Relaxed structures: amorphous SiO2/HfO2 with an oxide layer of 75% Ti and 25% Ba

Each slab has the added oxide between SiO2 below and HfO2 above. Learned potentials melted, quenched and relaxed it. DFT then relaxed only its middle, for up to 12 steps.

A slab (Ba2Hf24O110Si24Ti6), relaxed in r2SCAN:
166
Lattice="10.5 0 0 0 10.5 0 0 0 29" pbc="T T F"
O 9.397 2.346 5.183
O 0.727 4.237 5.216
O 8.346 4.826 5.19
Si 9.644 3.925 5.585
O 1.41 1.772 5.652
O 10.32 10.194 5.674
O 6.551 6.678 5.796
O 3.377 3.662 5.86
Si 10.37 1.303 5.969
Si 1.814 3.294 6.063
O 2.364 9.515 6.178
Si 7.235 5.285 6.306
O 4.699 8.564 6.402
O 6.019 4.172 6.451
Si 0.819 9.331 6.628
O 4.219 6.012 6.721
Si 4.443 4.417 6.844
Si 5.361 7.169 6.788
O 0.429 7.787 6.957
O 9.6 4.135 7.171
Si 3.451 9.07 7.306
O 9.992 1.498 7.55
O 1.483 3.366 7.661
O 7.773 5.666 7.816
O 2.749 7.837 8.143
O 0.869 9.965 8.129
Si 0.24 4.218 8.29
Si 1.226 7.245 8.305
O 5.928 7.349 8.316
O 4.053 10.207 8.309
O 4.112 3.984 8.369
O 0.948 5.666 8.401
Si 10.428 0.563 8.804
Si 6.999 6.359 9.048
O 9.056 0.022 9.472
O 6.447 0.286 9.638
O 0.331 7.79 9.558
O 10.055 3.888 9.687
Si 4.871 10.447 9.685
Si 4.492 4.666 9.813
O 0.865 1.287 9.893
O 6.002 5.314 9.858
O 8.154 7.016 9.949
O 8.005 2.308 10.219
O 4.022 1.173 10.272
O 3.369 5.731 10.338
Si 7.857 0.677 10.378
Si 9.633 7.432 10.579
O 4.754 9.177 10.692
Si 9.151 3.241 10.862
O 4.513 3.583 11.043
Si 0.904 1.482 11.508
Si 3.851 2.164 11.5
O 10.174 6.209 11.496
O 9.345 8.668 11.54
O 2.511 7.983 11.618
O 10.193 2.497 11.831
O 8.421 4.342 11.813
Si 3.039 6.42 11.789
O 8.041 0.351 11.941
O 2.293 2.255 11.884
Si 4.011 8.584 11.97
O 0.695 0.106 12.297
O 4.548 7.05 12.356
O 4.748 1.657 12.744
Si 9.349 5.432 12.657
O 2.345 5.554 12.894
Ti 9.547 9.862 12.878
Ba 5.919 4.805 13.226
O 3.998 9.597 13.227
O 8.213 6.384 13.333
O 10.33 4.741 13.701
Si 4.529 0.527 13.917
O 9.494 1.11 14.056
O 10.299 8.397 14.062
O 8.034 9.429 14.166
Ti 1.562 4.573 14.437
Ti 7.695 0.911 14.632
O 3.366 3.812 14.568
Ti 8.682 7.732 14.592
O 5.912 0.288 14.655
O 7.089 2.852 14.777
O 3.368 0.97 14.921
Ba 2.119 8.386 15.236
O 1.195 2.879 15.414
Ti 10.435 1.494 15.711
O 1.53 5.744 15.73
O 1.006 0.154 15.949
Ti 3.247 2.61 15.884
O 5.581 4.939 15.867
Si 6.308 3.475 16.076
O 8.491 6.827 16.076
O 8.448 0.838 16.217
O 5.06 2.472 16.395
O 7.299 3.825 17.329
O 3.108 4.164 17.459
O 10.355 1.72 17.646
O 10.196 4.386 17.645
O 3.219 6.801 17.617
O 3.157 9.536 17.638
O 3.018 1.562 17.672
O 6.598 9.448 17.703
Hf 4.816 5.534 17.802
Hf 8.584 5.675 17.849
O 10.355 6.886 17.799
Hf 1.416 5.501 17.915
O 6.605 6.502 17.898
O 10.094 9.658 17.906
Hf 1.397 0.206 18.106
Hf 4.915 0.206 18.132
O 6.622 1.385 18.104
Hf 8.284 0.147 18.189
O 5.046 4.014 19.14
Hf 3.173 2.901 19.216
Hf 10.199 3.011 19.233
Hf 6.622 8.041 19.246
Hf 6.834 2.972 19.277
Hf 3.17 8.105 19.255
Hf 10.171 8.183 19.31
O 1.477 4.063 19.431
O 8.463 4.128 19.493
O 1.464 9.263 19.543
O 4.897 9.273 19.534
O 8.485 6.759 19.623
O 8.313 9.218 19.614
O 1.425 1.522 19.707
O 4.708 1.467 19.713
O 8.561 1.544 19.69
O 1.528 6.721 19.681
O 4.829 6.725 19.673
O 3.178 2.647 21.364
O 6.678 2.648 21.365
O 10.172 2.651 21.366
O 3.177 7.898 21.376
O 6.679 7.9 21.378
O 10.171 7.902 21.379
O 3.179 0.12 21.562
O 6.681 0.12 21.565
O 10.179 0.122 21.565
O 3.18 5.373 21.568
O 6.682 5.373 21.57
O 10.18 5.375 21.572
Hf 1.429 1.236 21.847
Hf 4.931 1.235 21.848
Hf 8.429 1.238 21.85
Hf 1.43 6.488 21.861
Hf 4.932 6.487 21.861
Hf 8.43 6.491 21.865
Hf 3.18 3.898 22.95
Hf 6.681 3.897 22.953
Hf 10.18 3.899 22.953
Hf 3.18 9.153 22.957
Hf 6.68 9.153 22.959
Hf 10.179 9.155 22.96
O 1.429 2.605 23.318
O 4.93 2.604 23.32
O 8.428 2.605 23.325
O 1.427 7.859 23.332
O 4.929 7.858 23.333
O 8.427 7.859 23.34
O 1.433 5.045 23.384
O 4.93 5.044 23.383
O 8.431 5.046 23.385
O 1.431 10.3 23.378
O 4.928 10.3 23.379
O 8.43 10.302 23.381

A slab (Ba2Hf24O110Si24Ti6), relaxed in r2SCAN:
166
Lattice="10.5 0 0 0 10.5 0 0 0 29" pbc="T T F"
O 6.332 1.3 5.135
O 9.19 0.723 5.156
O 3.861 0.31 5.298
O 1.359 10.039 5.381
O 3.289 8.157 5.562
O 3.444 5.372 5.714
Si 7.74 1.018 5.909
Si 2.856 9.693 5.944
Si 10.483 0.13 6.027
Si 4.929 1.329 5.989
O 4.402 2.863 6.069
Si 3.821 6.833 6.341
O 5.456 6.79 6.358
O 7.414 4.981 6.628
O 1.947 3.514 6.714
Si 3.469 4.04 6.664
O 8.003 7.577 6.724
O 7.447 10.14 6.691
O 0.426 1.409 6.897
O 7.867 2.301 6.896
O 9.841 3.925 6.862
O 9.927 9.384 6.9
Si 6.879 6.454 7.053
Si 0.567 2.962 7.288
Si 8.284 3.799 7.324
Si 8.409 9.022 7.329
O 5.157 0.792 7.522
O 3.045 9.826 7.574
O 3.082 6.84 7.819
O 3.98 4.497 8.169
O 5.314 8.679 8.342
Si 4.472 10.071 8.348
O 6.716 6.516 8.672
O 0.556 2.949 8.906
O 8.104 3.951 8.915
O 8.279 9.181 8.921
Si 2.413 6.755 9.304
O 5.752 2.855 9.385
O 7.723 1.251 9.451
Si 4.412 3.698 9.53
O 10.167 0.355 9.72
O 1.953 5.228 9.685
O 1.008 7.504 9.729
O 3.046 2.843 9.822
Si 7.329 2.785 9.883
Si 4.888 8.399 9.894
Si 8.594 10.47 9.905
Si 1.629 3.679 9.957
O 4.373 9.991 10.008
Si 7.292 6.798 10.163
O 8.89 6.979 10.249
O 3.65 7.403 10.171
O 4.603 4.753 10.734
O 6.269 8.039 10.668
Ti 0.716 1.285 10.896
Si 10.352 7.321 10.896
O 0.958 3.174 11.324
O 6.944 5.724 11.345
O 1.975 0.156 11.447
O 7.578 3.06 11.405
O 8.291 10.027 11.442
O 10.274 8.69 11.759
O 0.167 6.057 11.928
Si 5.488 5.32 11.954
O 10.051 1.122 12.242
O 4.758 6.687 12.561
Si 9.626 10.03 12.608
O 2.011 7.6 12.699
Ti 1.957 9.42 12.844
Ba 9.187 3.621 13.157
Si 1.198 6.322 13.219
Ba 6.221 8.989 13.229
O 5.311 4.5 13.351
O 2.408 5.241 13.474
O 0.503 9.896 13.698
O 3.499 9.385 13.829
O 8.556 10.109 13.847
Ti 4.071 5.778 14.018
O 0.294 6.395 14.546
O 6.996 7.054 14.848
O 6.729 0.584 15.142
Si 8.357 0.3 15.313
O 4.268 7.109 15.285
O 4.111 0.471 15.647
O 9.016 1.725 15.652
Ti 3.586 9.123 15.656
O 9.284 4.458 15.828
Si 5.575 0.308 16.239
Ti 6.057 6.837 16.228
O 1.627 4.701 16.299
Ti 0.145 5.63 16.28
O 2.008 8.942 16.362
O 5.553 9.113 16.437
O 8.637 9.633 16.359
O 5.896 5.05 16.559
Hf 9.187 3.062 17.245
O 5.912 0.954 17.653
O 10.365 7.085 17.685
O 0.456 2.115 17.795
O 7.089 7.404 17.875
O 3.621 2.494 17.952
O 7.342 2.999 18.049
O 3.622 4.946 18.004
Hf 5.303 3.756 18.054
O 10.41 4.553 18.104
O 3.827 7.693 18.137
Hf 8.946 8.693 18.051
Hf 1.939 3.768 18.163
O 3.723 10.104 18.157
Hf 2.034 8.997 18.44
Hf 5.5 9.098 18.642
O 0.03 9.809 18.552
O 7.547 9.877 18.91
Hf 0.348 1.108 19.535
Hf 3.716 1.153 19.515
Hf 7.038 1.292 19.461
O 5.563 5.166 19.503
Hf 3.643 6.278 19.508
Hf 10.467 6.075 19.561
O 1.828 5.174 19.668
Hf 7.209 6.29 19.657
O 8.971 1.901 19.825
O 5.395 2.547 19.925
O 8.731 5.115 19.853
O 1.871 7.651 19.935
O 8.948 7.681 19.944
O 2.033 10.47 19.857
O 5.369 0.007 20.047
O 1.905 2.49 19.969
O 5.486 7.676 20.077
O 0.165 1.308 21.657
O 3.662 1.309 21.659
O 7.164 1.309 21.658
O 0.166 6.559 21.661
O 3.663 6.559 21.662
O 7.161 6.561 21.662
O 0.163 3.83 21.85
O 3.663 3.831 21.854
O 7.164 3.831 21.852
O 0.163 9.08 21.852
O 3.666 9.083 21.851
O 7.162 9.081 21.855
Hf 1.912 2.713 22.142
Hf 5.413 2.714 22.142
Hf 8.913 2.713 22.142
Hf 1.914 7.963 22.145
Hf 5.412 7.962 22.148
Hf 8.913 7.963 22.146
Hf 0.164 0.048 23.238
Hf 3.665 0.048 23.24
Hf 7.164 0.046 23.241
Hf 0.164 5.296 23.24
Hf 3.663 5.297 23.243
Hf 7.163 5.297 23.241
O 1.912 1.337 23.615
O 5.414 1.331 23.61
O 8.913 1.333 23.611
O 1.913 6.587 23.618
O 5.41 6.582 23.617
O 8.914 6.584 23.615
O 1.911 4.145 23.669
O 5.414 4.142 23.672
O 8.914 4.143 23.669
O 1.915 9.397 23.668
O 5.412 9.391 23.677
O 8.914 9.393 23.673

A slab (Ba2Hf24O110Si24Ti6), relaxed in r2SCAN:
166
Lattice="10.5 0 0 0 10.5 0 0 0 29" pbc="T T F"
O 3.067 4.83 5.188
O 5.625 4.54 5.308
O 4.667 7.1 5.256
O 2.52 8.545 5.383
O 5.421 1.825 5.569
O 1.335 2.779 5.598
O 0.708 10.421 5.64
Si 4.436 5.567 5.702
O 0.04 7.7 5.718
O 4.965 9.688 5.701
O 9.241 5.176 5.828
Si 4.02 8.399 5.992
O 3.071 0.876 6.089
O 7.597 3.036 6.067
Si 1.106 8.886 6.101
Si 1.522 1.25 6.203
Si 5.995 3.208 6.173
Si 2.011 4.146 6.23
Si 4.64 0.647 6.334
Si 10.241 6.297 6.496
O 1.077 5.396 6.684
Si 8.636 4.002 6.798
O 4.352 5.691 7.323
O 9.753 3.099 7.539
O 2.792 3.655 7.583
O 3.855 8.33 7.622
O 1.115 1.322 7.748
O 5.402 3.393 7.697
O 1.316 8.785 7.727
O 5.012 0.699 7.919
O 9.558 6.74 7.915
O 7.817 4.798 7.954
Si 4.153 4.334 8.182
Si 10.461 2.067 8.557
Si 2.661 8.774 8.644
Si 8.626 5.834 8.884
O 9.493 0.973 9.266
O 2.994 10.174 9.317
Si 4.225 0.725 9.355
O 7.493 6.86 9.467
O 4.146 4.82 9.713
O 2.415 7.624 9.742
O 0.884 2.667 9.788
O 3.508 2.105 9.885
O 9.471 5.18 10.078
O 5.321 0.197 10.389
Si 2.115 2.299 10.784
Si 9.278 0.739 10.879
O 7.836 0.056 11.05
Si 7.114 7.067 11.016
Si 4.487 5.311 11.204
Si 2.096 7.34 11.294
O 5.946 6.001 11.396
O 6.38 8.459 11.41
Si 6.362 10.097 11.438
O 9.281 2.241 11.476
O 0.694 6.585 11.516
Si 9.766 5.819 11.558
O 10.363 10.261 11.622
O 2.088 0.949 11.698
O 3.377 6.396 11.783
O 8.519 6.874 11.817
O 2.048 3.522 11.885
O 4.605 3.973 12.09
O 2.091 8.764 12.073
Si 1.311 10.194 12.409
O 9.721 4.66 12.645
O 5.827 0.017 12.907
Ti 9.373 2.849 13.19
Si 1.844 3.508 13.514
O 8.407 1.338 13.688
Si 4.699 3.701 13.678
O 0.552 2.546 13.839
O 6.03 2.84 14.049
Ba 5.095 7.745 14.038
O 1.385 10.308 14.021
O 3.296 2.979 14.139
Ti 6.77 1.043 14.18
O 9.978 8.461 14.156
O 7.379 6.395 14.299
O 1.447 4.83 14.353
O 5.034 5.086 14.424
O 7.322 9.173 14.727
O 8.622 3.837 14.765
Ti 8.573 7.747 14.899
Ti 6.915 4.785 15.022
Ti 10.325 4.561 15.369
Hf 0.261 9.664 15.609
O 6.584 0.97 15.931
O 9.759 6.196 15.896
O 9.771 0.749 16.067
O 5.809 7.973 16.54
O 8.916 8.533 16.595
O 0.105 3.423 16.689
O 6.651 5.127 16.66
Hf 7.028 9.602 16.744
O 1.101 8.328 16.904
Ba 3.243 1.745 17.166
Hf 9.841 1.812 17.813
Hf 10.131 7.117 17.847
O 5.462 0.173 17.854
O 1.051 0.766 17.926
O 8.178 0.42 18.04
O 4.394 5.728 17.952
O 1.293 5.939 18.017
Hf 6.242 6.731 18.091
O 3.164 9.454 18.082
O 8.316 6.157 18.242
Hf 2.902 7.385 18.325
O 7.934 2.916 18.43
Ti 6.566 1.635 18.508
O 5.255 2.817 18.652
O 7.1 8.601 18.718
O 2.747 3.433 19.069
O 9.962 8.666 19.158
O 10.176 3.393 19.312
O 4.751 7.811 19.255
Hf 4.44 4.493 19.522
Hf 8.438 4.618 19.535
Hf 4.65 9.763 19.482
Hf 1.326 9.952 19.483
Hf 1.24 4.617 19.579
Hf 8.428 9.755 19.675
O 1.883 8.088 19.753
O 6.428 5.404 19.88
O 9.987 0.6 20.042
O 3.043 0.446 20.106
O 6.509 0.601 20.092
O 2.959 5.796 20.123
O 10.019 5.853 20.073
O 1.229 4.601 21.717
O 4.726 4.599 21.718
O 8.226 4.6 21.716
O 4.726 9.849 21.716
O 8.228 9.85 21.713
O 1.228 9.851 21.715
O 1.229 1.878 21.909
O 4.728 1.877 21.91
O 8.227 1.877 21.909
O 1.229 7.127 21.91
O 4.728 7.126 21.913
O 8.229 7.126 21.909
Hf 2.978 0.764 22.2
Hf 6.477 0.764 22.199
Hf 9.978 0.764 22.198
Hf 2.977 6.013 22.202
Hf 6.478 6.013 22.201
Hf 9.979 6.013 22.2
Hf 1.229 3.349 23.299
Hf 4.728 3.349 23.301
Hf 8.228 3.349 23.3
Hf 1.228 8.6 23.3
Hf 4.729 8.599 23.3
Hf 8.229 8.599 23.297
O 2.979 2.202 23.724
O 6.478 2.203 23.724
O 9.977 2.202 23.723
O 2.975 4.644 23.676
O 6.477 4.645 23.675
O 9.978 4.642 23.673
O 2.978 7.453 23.725
O 6.479 7.454 23.723
O 9.978 7.452 23.725
O 2.976 9.894 23.673
O 6.479 9.895 23.672
O 9.976 9.893 23.67

A slab (Ba2Hf24O110Si24Ti6), relaxed in r2SCAN:
166
Lattice="10.5 0 0 0 10.5 0 0 0 29" pbc="T T F"
O 4.816 9.271 5.115
O 5.303 1.534 5.242
O 2.946 6.941 5.338
O 7.318 10.379 5.327
O 1.127 8.597 5.429
O 5.71 4.229 5.543
Si 5.718 0.02 5.689
O 1.994 0.681 5.759
O 5.503 6.865 5.823
Si 4.252 7.87 5.831
O 0.053 6.23 5.906
O 7.854 5.862 6.041
Si 1.434 7.113 6.024
O 9.991 10.393 6.032
Si 5.011 2.874 6.124
O 3.381 3.003 6.09
O 0.699 2.908 6.199
Si 8.499 0.38 6.338
O 8.59 2.023 6.316
Si 6.28 5.552 6.33
Si 1.025 9.971 6.258
Si 2.096 2.129 6.515
Si 9.253 5.872 6.873
Si 9.8 2.844 7.046
O 5.594 0.103 7.312
O 3.852 8.416 7.298
O 9.397 4.352 7.412
O 1.685 7.072 7.644
O 5.571 2.79 7.668
O 1.512 9.627 7.788
O 8.112 10.235 7.782
O 6.005 5.307 7.931
O 2.183 1.842 8.119
O 9.069 6.907 8.137
Si 2.499 8.381 8.18
O 10.091 1.973 8.383
Si 6.66 10.375 8.494
Si 5.738 3.947 8.807
O 6.262 8.905 9.02
Si 1.009 1.627 9.293
O 6.831 0.876 9.715
O 4.412 4.482 9.705
Si 9.236 6.754 9.729
O 2.651 8.385 9.75
O 6.663 3.362 9.969
O 8.925 5.194 9.956
O 0.604 0.256 10.133
O 0.267 7.044 10.199
O 5.385 6.79 10.295
Si 6.45 8.006 10.329
O 8.041 7.59 10.44
Si 7.386 2.061 10.624
O 1.759 2.444 10.575
O 8.92 2.635 10.666
Si 4.31 5.686 10.837
Si 1.714 7.533 10.782
O 2.76 6.295 11.092
Si 8.928 4.189 11.177
O 6.049 8.94 11.579
Si 0.629 10.216 11.7
O 1.222 8.688 11.841
O 10.244 4.503 12.04
Si 2.311 2.103 12.093
O 7.204 1.54 12.163
O 7.66 4.416 12.151
O 4.835 5.199 12.294
O 9.679 10.4 12.44
O 1.69 0.66 12.509
O 3.886 2.084 12.518
O 1.655 3.203 13.146
Ti 6.43 5.058 13.258
O 6.999 6.853 13.286
Ti 6.179 8.442 13.298
Ti 8.402 0.921 13.367
Si 0.086 3.676 13.377
O 9.61 2.416 13.578
Si 4.593 2.208 14.037
O 5.838 3.272 14.031
O 4.621 8.077 14.048
O 7.3 9.844 13.973
O 0.351 4.699 14.597
O 5.05 0.835 14.764
O 3.412 2.807 14.985
O 7.33 4.995 14.965
Ti 2.199 4.209 15.14
O 7.762 1.566 15.176
O 3.042 5.729 15.44
Ti 7.172 3.32 15.686
Hf 3.69 7.655 15.809
O 2.163 8.691 15.763
Hf 6.61 10.429 15.838
Ba 9.217 6.487 15.946
Ba 1.99 0.589 16.275
O 8.252 9.227 16.361
O 5.349 8.962 16.467
O 1.531 3.504 16.655
O 5.817 3.168 16.834
O 8.564 3.786 16.935
O 3.946 7.361 17.897
O 6.787 0.311 18.007
O 10.28 0.267 18.064
O 10.416 5.376 18.25
Hf 8.657 9.529 18.228
O 3.626 10.365 18.228
O 6.917 5.422 18.313
O 3.436 4.696 18.49
Hf 5.094 8.977 18.513
Hf 1.448 3.983 18.564
Hf 5.375 3.994 18.594
Ti 8.681 4.188 18.677
O 9.617 7.916 18.76
O 7.05 8.342 18.929
O 1.924 2.111 19.099
O 7.332 3.055 19.347
O 10.077 3.053 19.302
O 4.907 2.305 19.577
Hf 3.401 6.462 19.728
Hf 3.381 0.924 19.837
Hf 0.085 1.138 19.772
Hf 6.737 1.222 19.827
O 1.803 7.592 19.758
Hf 0.102 6.644 19.859
Hf 6.798 6.613 19.916
O 4.985 7.678 20.141
O 8.619 0.241 20.181
O 1.632 5.1 20.337
O 5.258 5.182 20.34
O 8.649 5.509 20.296
O 5.215 10.368 20.323
O 1.635 10.485 20.418
O 3.413 1.167 21.983
O 6.909 1.164 21.985
O 10.413 1.163 21.989
O 3.415 6.417 21.991
O 6.91 6.413 21.994
O 10.41 6.413 21.994
O 3.407 3.89 22.186
O 6.909 3.889 22.185
O 10.413 3.886 22.184
O 3.409 9.142 22.189
O 6.911 9.136 22.184
O 10.41 9.137 22.18
Hf 1.66 5.002 22.478
Hf 5.159 5.003 22.479
Hf 8.662 5.003 22.476
Hf 1.659 10.253 22.47
Hf 5.162 10.251 22.471
Hf 8.66 10.252 22.47
Hf 3.41 2.414 23.57
Hf 6.908 2.416 23.569
Hf 10.411 2.417 23.571
Hf 3.41 7.667 23.575
Hf 6.911 7.665 23.575
Hf 10.411 7.669 23.573
O 1.668 1.121 23.943
O 5.162 1.121 23.943
O 8.653 1.124 23.941
O 1.666 6.374 23.947
O 8.662 6.373 23.949
O 1.658 3.561 24.003
O 5.156 3.561 23.999
O 8.662 3.563 23.996
O 5.16 6.37 23.953
O 1.656 8.814 23.997
O 5.162 8.811 23.997
O 8.661 8.815 23.997

A slab (Ba2Hf24O110Si24Ti6), relaxed in r2SCAN:
166
Lattice="10.5 0 0 0 10.5 0 0 0 29" pbc="T T F"
O 3.835 1.949 5.199
O 5.42 7.312 5.197
O 4.566 9.791 5.281
O 4.214 4.76 5.446
O 7.179 9.641 5.359
O 2.009 0.063 5.632
O 2.869 7.014 5.736
O 0.617 8.298 5.689
O 9.753 10.49 5.691
Si 3.579 0.453 5.842
O 0.619 5.64 5.825
Si 5.799 8.831 5.764
Si 4.319 6.324 5.941
O 7.817 1.751 6.048
Si 3.627 3.347 6.045
Si 8.202 0.136 6.171
O 2.006 3.444 6.222
Si 0.658 9.84 6.187
O 9.778 3.491 6.333
Si 1.352 7.005 6.285
Si 0.667 4.243 6.655
Si 8.435 2.931 7.033
O 3.978 0.544 7.42
O 4.425 3.103 7.44
O 5.976 8.555 7.357
O 4.625 6.351 7.544
O 7.401 4.099 7.556
O 0.725 9.852 7.796
O 8.092 10.269 7.765
O 1.272 7.04 7.918
Si 4.677 1.736 8.279
O 0.771 4.534 8.253
O 8.822 2.155 8.4
Si 5.634 7.336 8.37
O 6.238 1.427 8.603
Si 7.788 0.97 8.814
O 6.863 6.361 8.819
Si 7.063 4.765 9.033
Si 1.547 5.767 8.985
Si 1.216 10.032 9.287
O 2.988 5.029 9.372
O 1.404 1.113 9.622
O 5.642 4.317 9.648
O 3.981 2.353 9.65
O 4.864 7.916 9.656
O 2.566 9.245 9.672
Si 4.103 3.974 9.994
O 8.259 4.34 10.077
O 10.401 9.571 10.131
O 7.686 0.362 10.303
O 0.884 6.405 10.316
Si 3.769 8.636 10.633
O 0.148 3.083 10.803
Si 1.104 1.797 11.047
Si 9.142 3.575 11.223
O 2.987 7.45 11.488
O 3.977 4.151 11.629
Si 1.417 7.13 11.674
O 4.423 9.641 11.651
Si 10.332 9.728 11.739
O 8.44 2.218 11.765
Si 7.915 0.697 11.866
O 2.445 2.125 11.85
O 0.49 0.687 12.088
O 0.642 8.449 12.253
O 8.847 9.934 12.327
O 9.302 4.501 12.52
Si 3.236 3.21 12.706
O 1.089 6.086 12.82
O 6.871 0.764 13.135
O 2.105 3.912 13.643
O 4.176 2.522 13.823
O 7.909 6.232 13.956
Ba 4.85 9.617 14.006
Si 1.538 5.355 14.151
Ti 8.926 4.794 14.279
O 8.295 3.013 14.533
Ti 7.265 1.595 14.794
O 2.681 6.291 14.832
O 0.193 4.944 14.973
O 7.538 8.854 14.994
O 10.418 9.915 15.072
Ba 0.532 2.009 15.294
O 5.288 7.229 15.437
O 5.316 4.431 15.589
Hf 7.269 6.944 15.641
O 5.735 1.616 15.689
Ti 4.21 2.741 15.681
Ti 4.198 5.795 15.803
Ti 9.022 9.492 15.92
O 8.311 0.809 16.125
O 2.993 1.328 16.11
O 2.938 4.182 16.241
O 8.233 5.072 16.201
O 8.833 7.698 16.827
O 4.12 6.256 17.726
O 4.148 2.738 17.923
O 9.341 2.716 17.875
O 4.117 9.653 17.89
O 1.559 2.703 18.029
O 6.836 2.726 18
Hf 8.029 4.376 18.009
O 6.986 6.457 18.005
O 1.626 9.698 17.989
O 9.37 9.844 17.95
Hf 2.94 0.94 18.126
O 1.632 6.296 18.051
O 6.934 9.671 18.081
Hf 2.828 4.415 18.234
Hf 8.133 1.046 18.273
Hf 2.888 8.023 18.34
Ti 8.097 8.188 18.461
O 9.588 4.776 19.252
Hf 0.194 2.774 19.457
Hf 5.468 2.752 19.49
Hf 5.54 6.235 19.463
Hf 5.459 9.739 19.48
Hf 0.271 9.823 19.474
Hf 0.348 6.276 19.562
O 9.59 7.915 19.561
O 4.346 0.973 19.664
O 4.327 4.551 19.654
O 4.327 7.926 19.731
O 9.572 1.04 19.754
O 1.594 0.986 19.905
O 6.846 1.003 19.938
O 6.855 4.539 19.878
O 1.545 4.484 19.969
O 6.856 7.997 19.992
O 1.629 8.056 19.975
O 0.452 2.752 21.619
O 5.698 2.768 21.618
O 0.456 6.255 21.62
O 5.701 6.258 21.618
O 0.449 9.761 21.614
O 5.699 9.756 21.611
O 2.976 2.762 21.817
O 8.226 2.762 21.813
O 2.979 6.259 21.814
O 8.231 6.256 21.807
O 2.976 9.761 21.806
O 8.223 9.757 21.817
Hf 1.861 1.01 22.1
Hf 7.114 1.01 22.099
Hf 1.863 4.51 22.105
Hf 7.11 4.51 22.103
Hf 1.864 8.011 22.098
Hf 7.112 8.005 22.099
Hf 4.447 2.761 23.204
Hf 9.697 2.757 23.201
Hf 4.449 6.261 23.203
Hf 9.697 6.256 23.201
Hf 4.447 9.759 23.194
Hf 9.7 9.757 23.199
O 0.49 1.005 23.573
O 3.3 1.008 23.625
O 5.74 1.012 23.566
O 8.55 1.011 23.627
O 0.49 4.505 23.575
O 3.3 4.513 23.635
O 5.741 4.513 23.578
O 8.549 4.51 23.629
O 0.491 8.012 23.567
O 3.3 8.014 23.625
O 5.741 8.01 23.57
O 8.55 8.003 23.627
